Relaxed structures from a DFT study of these cases:
- a Ga dangling bond (backed by three N) with added Cl near the interface of SiO2 on the polar faces of GaN
- a Ga dangling bond (backed by three N) near the interface of SiO2 on the polar faces of GaN

They can include metastable forms and reference structures, such as a clean host or a free molecule. Learned potentials proposed many of the starting structures, and made any amorphous part.

A periodic cell (ClGa79H5N75O73Si33, charge +2), relaxed in r2SCAN:
266
Lattice="11.4786 0 0 -0.4415 11.4701 0 0.483 -0.349 25.1699" pbc="T T T"
N 2.256 8.876 0.442
N 8.428 7.237 0.498
N 4.553 11.139 0.596
N 9.333 4.212 0.714
N 3.18 5.767 0.735
N 0.074 6.511 0.729
N 5.379 8.033 0.688
N 6.209 4.915 0.759
N 10.666 9.594 0.826
N 7.679 10.369 0.821
N 1.842 0.487 0.853
N 10.267 1.219 0.914
N 7.149 1.951 0.9
N 0.969 3.501 0.865
N 4.062 2.761 0.986
Ga 10.206 7.768 1.242
Ga 4.033 9.374 1.195
Ga 3.678 0.912 1.327
Ga 7.972 5.472 1.257
Ga 1.835 7.092 1.262
Ga 7.162 8.571 1.31
Ga 0.981 10.12 1.314
Ga 6.718 0.133 1.364
Ga 8.926 2.459 1.431
Ga 11.073 4.768 1.355
Ga 4.954 6.233 1.376
Ga 0.517 1.731 1.492
Ga 5.838 3.216 1.524
Ga 2.717 4.034 1.452
Ga 9.403 10.916 1.479
N 10.187 7.809 3.245
N 4.038 9.347 3.215
N 6.698 0.148 3.34
N 3.629 0.921 3.328
N 11.085 4.751 3.326
N 8.003 5.533 3.265
N 4.928 6.286 3.339
N 1.841 7.072 3.271
N 7.135 8.566 3.276
N 0.964 10.101 3.285
N 0.528 1.708 3.422
N 8.89 2.469 3.394
N 5.816 3.222 3.449
N 2.713 4.011 3.404
N 9.355 10.873 3.415
Ga 1.862 0.41 3.945
Ga 0.047 6.554 3.879
Ga 8.445 7.297 3.936
Ga 5.362 8.089 3.906
Ga 2.296 8.852 3.91
Ga 10.68 9.571 3.933
Ga 4.492 11.108 3.944
Ga 10.226 1.199 4
Ga 7.133 1.922 4.004
Ga 4.038 2.7 3.99
Ga 0.933 3.503 3.983
Ga 9.311 4.271 3.955
Ga 6.266 5.025 3.974
Ga 3.16 5.805 3.956
Ga 7.573 10.342 3.963
N 1.844 0.418 5.911
N 0.924 3.487 5.935
N 9.298 4.276 5.922
N 6.247 5.029 5.945
N 0.033 6.55 5.869
N 8.426 7.314 5.92
N 5.364 8.089 5.9
N 2.29 8.86 5.889
N 10.678 9.587 5.901
N 7.556 10.348 5.934
N 4.484 11.112 5.926
N 10.215 1.193 5.956
N 7.103 1.94 5.955
N 4.031 2.711 5.968
N 3.162 5.793 5.976
Ga 1.782 7.095 6.442
Ga 0.519 1.682 6.532
Ga 8.87 2.477 6.523
Ga 2.683 3.97 6.494
Ga 11.07 4.762 6.514
Ga 4.968 6.325 6.535
Ga 10.188 7.826 6.534
Ga 0.951 10.12 6.536
Ga 9.334 10.854 6.517
Ga 6.684 0.156 6.579
Ga 3.6 0.905 6.555
Ga 5.809 3.244 6.567
Ga 7.994 5.546 6.601
Ga 7.113 8.583 6.596
Ga 4.051 9.343 6.572
N 1.782 7.076 8.428
N 3.599 0.927 8.527
N 0.533 1.675 8.498
N 8.845 2.479 8.456
N 5.792 3.272 8.541
N 2.654 4.003 8.536
N 11.063 4.736 8.473
N 10.178 7.833 8.508
N 0.961 10.128 8.51
N 9.335 10.849 8.469
N 6.679 0.168 8.552
N 7.954 5.553 8.583
N 4.924 6.323 8.598
N 7.084 8.58 8.59
N 4.045 9.338 8.555
Ga 3.13 5.812 8.67
Ga 10.186 1.198 8.995
Ga 0.019 6.528 9.04
Ga 4.029 2.725 9.067
Ga 0.865 3.452 9.125
Ga 9.285 4.238 9.119
Ga 2.261 8.831 9.107
Ga 10.678 9.618 9.127
Ga 1.851 0.422 9.195
Ga 7.11 1.967 9.158
Ga 8.423 7.33 9.226
Ga 7.59 10.371 9.176
Ga 4.479 11.13 9.184
Ga 6.21 5.021 9.293
Ga 5.34 8.102 9.323
N 10.172 1.234 10.878
N 0.027 6.499 10.942
N 3.964 2.82 10.997
N 9.283 4.216 11.037
N 2.252 8.74 11.021
N 7.079 1.986 11.12
N 10.743 9.635 11.117
N 7.661 10.402 11.129
N 1.91 0.437 11.24
N 0.863 3.403 11.171
N 8.441 7.343 11.236
N 4.465 11.154 11.174
N 6.162 5.026 11.334
N 5.313 8.126 11.375
Ga 2.606 3.982 11.519
Ga 10.263 7.831 11.624
Ga 9.459 10.967 11.627
Ga 0.388 1.537 11.694
Ga 8.88 2.445 11.702
Ga 11.013 4.753 11.66
Ga 6.73 0.185 11.754
Ga 3.711 1.056 11.775
Ga 5.722 3.166 11.804
Ga 8.028 5.494 11.815
Ga 1.612 7.115 11.784
Ga 3.879 9.419 11.802
Ga 7.167 8.684 11.949
Ga 1.061 10.079 11.865
N 2.987 5.762 12.125
Ga 4.983 6.357 12.191
O 11.113 0.349 13.127
O 4.905 2.077 13.23
H 2.879 5.623 13.15
O 2.406 9.958 13.282
O 11.156 5.161 13.404
O 6.754 -0.002 13.523
O 9.15 2.06 13.455
O 8.47 5.247 13.526
Cl 0.225 8.021 13.525
O 7.349 9.018 13.726
O 5.115 6.345 13.997
Si 10.008 0.951 14.25
Si 9.851 5.285 14.35
Si 7.183 10.469 14.441
O 8.683 11.119 14.652
Si 5.008 2.464 14.847
O 3.321 8.036 14.798
O 6.17 3.612 14.919
Si 2.716 9.534 14.876
O 3.86 10.612 15.112
O 3.499 2.995 15.162
O 2.895 5.519 15.177
Si 4.101 6.665 15.214
O 9.844 6.651 15.255
O 9.935 4.064 15.379
O 10.813 1.595 15.489
O 1.004 3.6 15.804
O 6.363 10.446 15.845
O 5.42 1.3 15.872
Si 2.543 4.085 15.905
O 7.538 5.744 16.04
O 1.566 9.592 15.999
Si 10.966 3.093 16.122
Si 6.914 4.239 16.242
Si 4.947 11.168 16.153
Si 8.731 6.822 16.418
O 8.396 8.413 16.608
O 4.825 6.789 16.666
O 10.633 9.835 16.838
O 7.937 3.159 16.872
O 5.723 4.438 17.326
O 2.894 4.22 17.437
Si 0.671 9.574 17.372
Si 9.17 9.55 17.496
O 4.392 10.793 17.608
O 10.46 3.094 17.668
O 8.279 10.886 17.75
Si 5.408 5.908 17.944
O 9.29 6.359 17.867
Si 8.9 3.081 18.192
O 0.758 8.159 18.188
O 1.161 10.769 18.371
O 6.771 6.402 18.698
Si 2.899 4.866 18.909
O 8.65 1.72 18.998
O 4.232 5.787 19.038
O 9.51 9.039 19
Si 8.157 0.193 19.087
O 1.59 5.784 19.105
Si 8.299 5.919 19.081
Si 5.027 -0.237 19.159
O 8.483 4.307 19.177
O 6.575 0.153 19.262
O 4.168 1.116 19.397
Si 1.121 7.275 19.524
Si 1.338 -0.183 19.906
O 2.976 3.605 19.877
O 4.157 9.965 20.086
O 1.739 1.36 20.166
O 2.38 7.988 20.238
O 10.825 11.047 20.242
Si 3.202 2.072 20.289
Si 9.609 9.996 20.32
O 8.293 10.914 20.405
O 8.738 6.606 20.465
O 11.36 7.066 20.573
Si 2.94 9.325 20.954
O 1.755 10.423 20.962
Si 9.93 7.317 21.297
O 9.751 8.914 21.492
O 3.912 2.237 21.727
O 5.311 0.07 22.332
O 3.234 8.925 22.506
Si 4.806 1.504 22.836
O 9.729 6.739 22.837
O 5.732 8.972 23.41
O 4.884 4.463 23.536
O 1.073 7.669 23.515
O 6.032 2.249 23.605
O 9.717 2.238 23.638
O 8.342 4.449 23.643
O 11.061 4.564 23.572
O 2.296 5.072 23.574
O 6.977 6.584 23.641
O 1.09 1.227 23.744
O 7.763 -0.23 23.793
O 4.273 6.913 23.806
Si 2.241 8.723 23.784
O 8.346 8.651 23.767
Ga 5.578 10.713 23.758
O 9.895 10.679 23.826
Ga 0.723 5.915 23.926
Si 8.542 7.064 23.904
O 1.602 10.227 23.859
O 3.678 1.044 23.983
Ga 6.582 4.024 23.966
Ga 10.822 0.92 24.099
Si 9.759 3.779 24.054
Si 3.749 5.399 24.098
Si 5.73 7.566 24.078
Si 8.424 10.181 24.211
Si 2.276 0.302 24.258
H 7.599 1.578 25.043
H 1.469 3.104 25.009
H 11.093 9.367 24.978
H 4.62 2.456 25.14

A periodic cell (ClGa79H5N75O73Si33, charge +1, net moment 1 μB), relaxed in r2SCAN:
266
Lattice="11.4786 0 0 -0.4415 11.4701 0 0.483 -0.349 25.1699" pbc="T T T"
N 2.269 8.889 0.444
N 8.437 7.245 0.505
N 4.563 11.153 0.591
N 9.352 4.225 0.703
N 6.221 4.924 0.745
N 3.194 5.775 0.721
N 0.09 6.52 0.721
N 5.387 8.051 0.688
N 1.865 0.506 0.839
N 0.983 3.513 0.849
N 10.684 9.607 0.823
N 7.692 10.386 0.822
N 10.285 1.229 0.905
N 7.166 1.965 0.89
N 4.082 2.766 0.962
Ga 4.047 9.388 1.213
Ga 3.694 0.926 1.342
Ga 7.985 5.476 1.264
Ga 1.851 7.101 1.269
Ga 10.227 7.778 1.25
Ga 7.173 8.586 1.322
Ga 0.999 10.138 1.321
Ga 6.731 0.15 1.367
Ga 8.945 2.472 1.43
Ga 2.736 4.039 1.439
Ga 11.092 4.78 1.363
Ga 4.97 6.244 1.374
Ga 0.536 1.747 1.491
Ga 5.852 3.229 1.522
Ga 9.421 10.928 1.481
N 10.221 7.819 3.243
N 4.063 9.359 3.22
N 6.722 0.162 3.333
N 3.655 0.937 3.325
N 11.117 4.767 3.323
N 8.027 5.541 3.259
N 4.955 6.299 3.32
N 1.868 7.087 3.254
N 7.159 8.578 3.278
N 0.994 10.114 3.282
N 0.556 1.723 3.413
N 8.918 2.482 3.384
N 5.84 3.237 3.438
N 2.741 4.024 3.374
N 9.384 10.887 3.408
Ga 0.089 6.567 3.901
Ga 8.477 7.306 3.933
Ga 5.385 8.091 3.923
Ga 2.321 8.855 3.927
Ga 10.71 9.584 3.936
Ga 1.888 0.425 3.951
Ga 10.257 1.214 4.004
Ga 7.159 1.941 4
Ga 4.058 2.724 4
Ga 0.973 3.519 3.991
Ga 9.343 4.284 3.956
Ga 6.285 5.041 3.984
Ga 3.186 5.816 3.954
Ga 7.602 10.358 3.962
Ga 4.517 11.123 3.951
N 1.878 0.429 5.905
N 7.14 1.956 5.942
N 0.977 3.508 5.928
N 9.339 4.289 5.912
N 6.273 5.047 5.942
N 3.197 5.811 5.913
N 0.095 6.565 5.881
N 8.476 7.323 5.903
N 5.397 8.088 5.908
N 2.324 8.859 5.898
N 10.716 9.601 5.894
N 7.598 10.363 5.923
N 4.518 11.131 5.923
N 10.255 1.209 5.951
N 4.055 2.74 5.957
Ga 3.631 0.94 6.55
Ga 0.565 1.712 6.536
Ga 8.907 2.493 6.52
Ga 11.119 4.771 6.516
Ga 1.865 7.075 6.518
Ga 10.241 7.835 6.531
Ga 0.992 10.129 6.538
Ga 9.378 10.869 6.519
Ga 6.726 0.172 6.567
Ga 5.836 3.258 6.562
Ga 2.73 4.037 6.555
Ga 8.027 5.557 6.588
Ga 4.952 6.314 6.584
Ga 7.16 8.589 6.572
Ga 4.085 9.355 6.565
N 8.887 2.491 8.448
N 6.736 0.181 8.534
N 3.635 0.955 8.51
N 0.578 1.703 8.489
N 5.831 3.271 8.524
N 2.71 4.057 8.513
N 11.117 4.742 8.463
N 1.868 7.077 8.476
N 10.236 7.848 8.498
N 1.004 10.146 8.508
N 9.391 10.867 8.469
N 8.013 5.562 8.561
N 4.95 6.311 8.577
N 7.167 8.595 8.553
N 4.096 9.36 8.553
Ga 10.239 1.224 8.99
Ga 0.083 6.534 9.02
Ga 7.15 1.985 9.148
Ga 4.04 2.773 9.079
Ga 0.962 3.482 9.148
Ga 9.346 4.249 9.108
Ga 2.299 8.853 9.105
Ga 10.728 9.627 9.137
Ga 4.524 11.174 9.136
Ga 1.889 0.448 9.19
Ga 6.259 5.026 9.245
Ga 3.172 5.817 9.189
Ga 8.491 7.331 9.212
Ga 5.425 8.08 9.213
Ga 7.644 10.385 9.162
N 10.21 1.251 10.872
N 0.069 6.504 10.923
N 3.99 2.818 10.986
N 9.332 4.223 11.026
N 7.117 1.99 11.115
N 0.925 3.425 11.147
N 2.312 8.85 11.075
N 10.792 9.637 11.134
N 7.713 10.408 11.121
N 4.518 11.186 11.135
N 1.929 0.465 11.213
N 3.142 5.859 11.206
N 8.514 7.332 11.224
N 5.438 8.108 11.248
N 6.226 5.01 11.277
Ga 4.066 9.393 11.521
Ga 11.083 4.748 11.633
Ga 1.736 7.106 11.616
Ga 10.338 7.823 11.639
Ga 9.513 10.983 11.614
Ga 6.778 0.195 11.738
Ga 3.72 1.077 11.74
Ga 0.433 1.6 11.668
Ga 8.916 2.459 11.691
Ga 5.727 3.163 11.749
Ga 2.674 4.017 11.801
Ga 8.062 5.485 11.786
Ga 4.924 6.321 11.922
Ga 7.241 8.665 11.894
Ga 1.075 10.146 11.907
O 11.106 0.377 13.125
O 4.879 2.043 13.235
O 11.115 5.02 13.419
O 6.729 -0.072 13.502
O 9.091 2.024 13.456
O 8.423 5.175 13.519
Cl 0.283 7.819 13.506
O 1.954 10.169 13.52
O 7.321 8.939 13.694
O 4.867 6.3 13.774
H 2.642 5.109 14.032
Si 9.964 0.909 14.223
Si 9.807 5.215 14.334
Si 7.168 10.393 14.398
O 8.668 11.044 14.597
O 3.079 7.968 14.706
Si 4.987 2.369 14.84
O 6.1 3.563 14.941
Si 2.543 9.529 14.873
O 2.756 5.358 14.993
Si 4.002 6.696 15.046
O 3.876 10.401 15.045
O 9.788 6.599 15.229
O 3.487 2.871 15.303
O 9.89 4.042 15.428
O 10.678 1.522 15.539
O 5.391 1.169 15.825
O 6.362 10.351 15.815
O 0.938 3.421 15.885
Si 2.452 3.913 15.936
O 7.461 5.732 16.025
Si 4.919 11.031 16.086
Si 10.852 3.008 16.163
Si 6.845 4.221 16.237
O 1.602 9.538 16.173
Si 8.686 6.794 16.39
O 4.694 6.709 16.509
O 8.378 8.39 16.607
O 7.859 3.147 16.883
O 10.613 9.813 16.86
O 5.647 4.434 17.321
O 2.792 4.488 17.346
Si 0.626 9.538 17.456
Si 9.14 9.539 17.494
O 4.352 10.684 17.551
O 10.363 3.05 17.714
O 8.251 10.882 17.74
O 9.227 6.323 17.848
Si 5.333 5.927 17.861
Si 8.796 3.072 18.218
O 0.678 8.113 18.26
O 1.09 10.735 18.461
O 6.694 6.444 18.609
Si 2.864 4.915 18.9
O 8.524 1.715 19.019
O 4.175 5.871 18.984
O 9.481 9.056 19.01
Si 8.092 0.168 19.072
Si 8.207 5.929 19.052
Si 4.525 11.155 19.093
O 6.511 0.073 19.219
O 8.363 4.314 19.178
O 1.542 5.755 19.242
O 4.105 1.04 19.31
Si 1.045 7.255 19.602
O 3.03 3.552 19.7
Si 1.294 -0.177 19.979
O 4.093 9.916 20.055
O 1.716 1.373 20.181
Si 3.208 2.04 20.223
O 2.284 7.994 20.314
Si 9.559 10.003 20.34
O 10.783 11.053 20.335
O 8.634 6.626 20.435
O 8.239 10.916 20.397
O 11.265 7.031 20.609
Si 2.9 9.329 20.989
O 1.745 10.459 21.029
Si 9.829 7.306 21.299
O 9.668 8.904 21.495
O 3.962 2.239 21.632
O 5.31 0.063 22.317
O 3.244 8.935 22.525
Si 4.813 1.511 22.791
O 9.662 6.721 22.823
O 5.739 8.983 23.401
O 4.89 4.477 23.514
O 11.059 4.594 23.549
O 1.082 7.682 23.517
O 6.037 2.26 23.554
O 9.742 2.254 23.621
O 8.344 4.443 23.633
O 2.309 5.084 23.552
O 1.092 1.227 23.723
O 6.966 6.59 23.652
O 7.764 -0.224 23.786
O 4.276 6.927 23.802
Si 2.25 8.732 23.807
O 8.342 8.658 23.784
Ga 5.577 10.724 23.761
O 9.893 10.688 23.811
O 3.666 1.086 23.926
Ga 0.739 5.924 23.931
Si 8.524 7.071 23.928
O 1.614 10.237 23.864
Si 9.77 3.793 24.048
Ga 6.584 4.03 23.962
Ga 10.829 0.926 24.099
Si 3.758 5.409 24.093
Si 5.727 7.585 24.085
Si 2.286 0.318 24.246
Si 8.427 10.192 24.217
H 7.621 1.589 25.033
H 1.476 3.116 24.994
H 11.112 9.376 24.976
H 4.639 2.447 25.116

A periodic cell (ClGa79H5N75O73Si33), relaxed in r2SCAN:
266
Lattice="11.4786 0 0 -0.4415 11.4701 0 0.483 -0.349 25.1699" pbc="T T T"
N 2.249 8.859 0.417
N 8.419 7.221 0.492
N 4.548 11.113 0.58
N 9.32 4.194 0.684
N 6.204 4.895 0.727
N 3.175 5.746 0.695
N 0.064 6.492 0.696
N 5.373 8.016 0.662
N 1.829 0.461 0.834
N 0.954 3.479 0.83
N 10.657 9.574 0.811
N 7.67 10.351 0.807
N 10.255 1.2 0.894
N 7.141 1.93 0.882
N 4.057 2.737 0.956
Ga 1.826 7.069 1.245
Ga 10.2 7.747 1.244
Ga 4.025 9.348 1.197
Ga 3.668 0.889 1.317
Ga 11.062 4.749 1.34
Ga 7.963 5.452 1.258
Ga 7.15 8.553 1.315
Ga 0.972 10.094 1.313
Ga 6.709 0.115 1.367
Ga 8.916 2.443 1.423
Ga 2.706 4.009 1.42
Ga 4.948 6.213 1.356
Ga 0.507 1.711 1.48
Ga 5.831 3.199 1.509
Ga 9.394 10.896 1.476
N 7.986 5.513 3.249
N 1.827 7.051 3.225
N 10.175 7.786 3.23
N 4.027 9.319 3.199
N 6.685 0.128 3.328
N 3.617 0.892 3.298
N 11.068 4.735 3.293
N 4.92 6.265 3.296
N 7.118 8.544 3.268
N 0.953 10.074 3.27
N 0.514 1.681 3.396
N 8.878 2.452 3.374
N 5.809 3.207 3.421
N 2.698 3.984 3.352
N 9.34 10.852 3.401
Ga 1.851 0.387 3.937
Ga 3.149 5.781 3.929
Ga 0.044 6.532 3.881
Ga 8.431 7.275 3.939
Ga 5.343 8.053 3.92
Ga 2.284 8.816 3.912
Ga 10.667 9.548 3.932
Ga 4.476 11.082 3.943
Ga 10.213 1.18 3.997
Ga 7.118 1.908 4
Ga 4.026 2.678 3.968
Ga 0.919 3.483 3.96
Ga 9.298 4.255 3.953
Ga 6.242 5.011 3.982
Ga 7.557 10.32 3.967
N 0.03 6.529 5.848
N 1.828 0.392 5.888
N 10.195 1.173 5.938
N 7.088 1.922 5.939
N 4.023 2.681 5.91
N 0.894 3.467 5.883
N 9.276 4.264 5.907
N 6.212 5.02 5.936
N 3.146 5.765 5.872
N 8.41 7.293 5.909
N 5.338 8.047 5.896
N 2.276 8.819 5.872
N 10.659 9.564 5.886
N 7.534 10.322 5.925
N 4.466 11.085 5.91
Ga 3.585 0.895 6.542
Ga 0.509 1.672 6.518
Ga 8.853 2.465 6.519
Ga 2.673 3.969 6.466
Ga 11.061 4.744 6.51
Ga 1.808 7.026 6.482
Ga 10.183 7.794 6.531
Ga 0.944 10.085 6.523
Ga 9.315 10.834 6.512
Ga 6.663 0.139 6.575
Ga 5.781 3.232 6.558
Ga 7.958 5.527 6.605
Ga 4.882 6.281 6.603
Ga 7.082 8.55 6.6
Ga 4.033 9.311 6.573
N 8.826 2.474 8.445
N 2.631 3.92 8.36
N 1.794 7.018 8.403
N 6.659 0.158 8.538
N 3.582 0.897 8.505
N 0.505 1.647 8.47
N 5.772 3.263 8.521
N 11.048 4.723 8.458
N 10.161 7.81 8.494
N 4.029 9.316 8.548
N 0.947 10.096 8.483
N 9.31 10.838 8.454
N 7.926 5.538 8.58
N 4.848 6.286 8.585
N 7.055 8.561 8.588
Ga 10.168 1.193 8.981
Ga 3.981 2.728 9.032
Ga 0.041 6.518 9.034
Ga 7.083 1.968 9.144
Ga 0.894 3.439 9.092
Ga 9.276 4.237 9.119
Ga 2.239 8.767 9.08
Ga 10.66 9.6 9.1
Ga 1.828 0.393 9.162
Ga 3.039 5.689 9.189
Ga 8.405 7.314 9.221
Ga 7.563 10.356 9.167
Ga 4.455 11.109 9.171
Ga 6.151 5.033 9.29
Ga 5.298 8.039 9.319
N 10.168 1.258 10.863
N 0.028 6.519 10.946
N 3.928 2.861 10.962
N 9.273 4.235 11.042
N 2.234 8.732 11
N 7.063 2.002 11.102
N 0.906 3.443 11.122
N 10.717 9.643 11.07
N 7.642 10.418 11.117
N 1.876 0.415 11.216
Ga 2.675 4.348 11.241
N 8.427 7.349 11.226
N 4.432 11.174 11.162
N 6.128 5.056 11.366
N 5.292 8.122 11.403
Ga 0.407 1.603 11.64
Ga 11.043 4.749 11.632
Ga 10.256 7.837 11.608
Ga 9.458 10.986 11.597
Ga 6.698 0.204 11.729
Ga 3.653 1.114 11.677
Ga 8.864 2.458 11.682
Ga 5.673 3.187 11.762
Ga 8.004 5.503 11.819
Ga 1.669 7.066 11.761
Ga 3.858 9.424 11.783
Ga 1.037 10.048 11.839
Ga 7.151 8.691 11.932
Ga 4.92 6.368 12.305
N 2.963 5.84 12.49
O 11.072 0.344 13.103
O 4.938 2.14 13.23
O 2.438 9.875 13.283
O 9.136 2.09 13.447
O 11.153 5.195 13.385
O 6.744 0.01 13.503
O 8.468 5.307 13.542
H 2.802 5.687 13.491
Cl 0.121 8.144 13.512
O 7.402 9.055 13.706
O 5.195 6.42 14.118
Si 10.002 0.976 14.225
Si 9.862 5.316 14.337
Si 7.182 10.495 14.42
O 8.652 11.185 14.71
Si 5.046 2.508 14.829
O 6.206 3.655 14.946
Si 2.724 9.56 14.894
O 3.402 8.102 14.981
O 3.776 10.729 15.147
O 3.55 3.036 15.207
Si 4.188 6.724 15.336
O 9.87 6.66 15.286
O 10.854 1.632 15.439
O 9.958 4.094 15.377
O 2.981 5.58 15.399
O 1.044 3.652 15.823
O 6.322 10.431 15.807
O 5.479 1.344 15.86
Si 2.597 4.096 15.977
O 1.528 9.618 15.985
Si 11.005 3.12 16.091
O 7.566 5.75 16.098
Si 4.946 11.217 16.131
Si 6.939 4.248 16.273
Si 8.76 6.824 16.442
O 8.393 8.409 16.633
O 4.926 6.847 16.787
O 7.965 3.164 16.899
O 10.608 9.869 16.868
O 5.755 4.439 17.372
Si 0.656 9.599 17.36
O 2.904 4.099 17.535
Si 9.145 9.557 17.511
O 10.504 3.085 17.646
O 4.438 10.854 17.612
O 8.227 10.874 17.776
O 9.324 6.377 17.899
Si 5.456 5.898 18.018
Si 8.956 3.074 18.192
O 0.748 8.188 18.192
O 1.159 10.79 18.365
O 6.814 6.364 18.795
O 8.709 1.713 19.006
Si 2.909 4.852 18.951
O 9.49 9.042 19.016
Si 8.155 0.209 19.113
O 4.258 5.747 19.089
O 1.617 5.814 19.079
Si 8.357 5.903 19.116
Si 5.032 -0.177 19.16
O 8.567 4.295 19.198
O 6.574 0.232 19.32
O 4.152 1.167 19.389
Si 1.146 7.299 19.512
Si 1.33 -0.174 19.899
O 2.928 3.643 19.991
O 4.153 10.018 20.078
O 1.724 1.369 20.172
O 2.414 8.014 20.208
O 10.816 11.055 20.233
Si 3.181 2.091 20.312
Si 9.606 9.998 20.331
O 8.288 10.914 20.427
O 8.799 6.587 20.5
O 11.405 7.084 20.587
Si 2.95 9.351 20.945
O 1.745 10.428 20.954
Si 9.978 7.322 21.323
O 9.782 8.919 21.5
O 3.906 2.21 21.743
O 5.322 0.047 22.329
O 3.237 8.936 22.492
Si 4.807 1.472 22.84
O 9.766 6.749 22.862
O 5.742 8.951 23.374
O 4.89 4.459 23.491
O 11.058 4.54 23.538
O 2.299 5.059 23.531
O 1.09 7.642 23.476
O 6.023 2.232 23.601
O 9.721 2.22 23.604
O 8.338 4.422 23.596
O 6.989 6.573 23.622
O 1.086 1.202 23.717
O 8.346 8.641 23.749
O 7.758 -0.248 23.774
O 4.277 6.9 23.772
Si 2.241 8.707 23.771
O 1.579 10.202 23.835
Ga 5.575 10.684 23.764
O 9.887 10.666 23.805
Ga 0.721 5.893 23.91
Si 8.549 7.059 23.907
O 3.673 1 23.972
Si 9.754 3.76 24.029
Ga 6.58 4.013 23.954
Ga 10.818 0.905 24.092
Si 3.749 5.384 24.066
Si 5.733 7.551 24.058
Si 2.263 0.273 24.247
Si 8.419 10.169 24.205
H 7.592 1.552 25.026
H 1.445 3.077 24.976
H 11.085 9.347 24.964
H 4.628 2.427 25.113
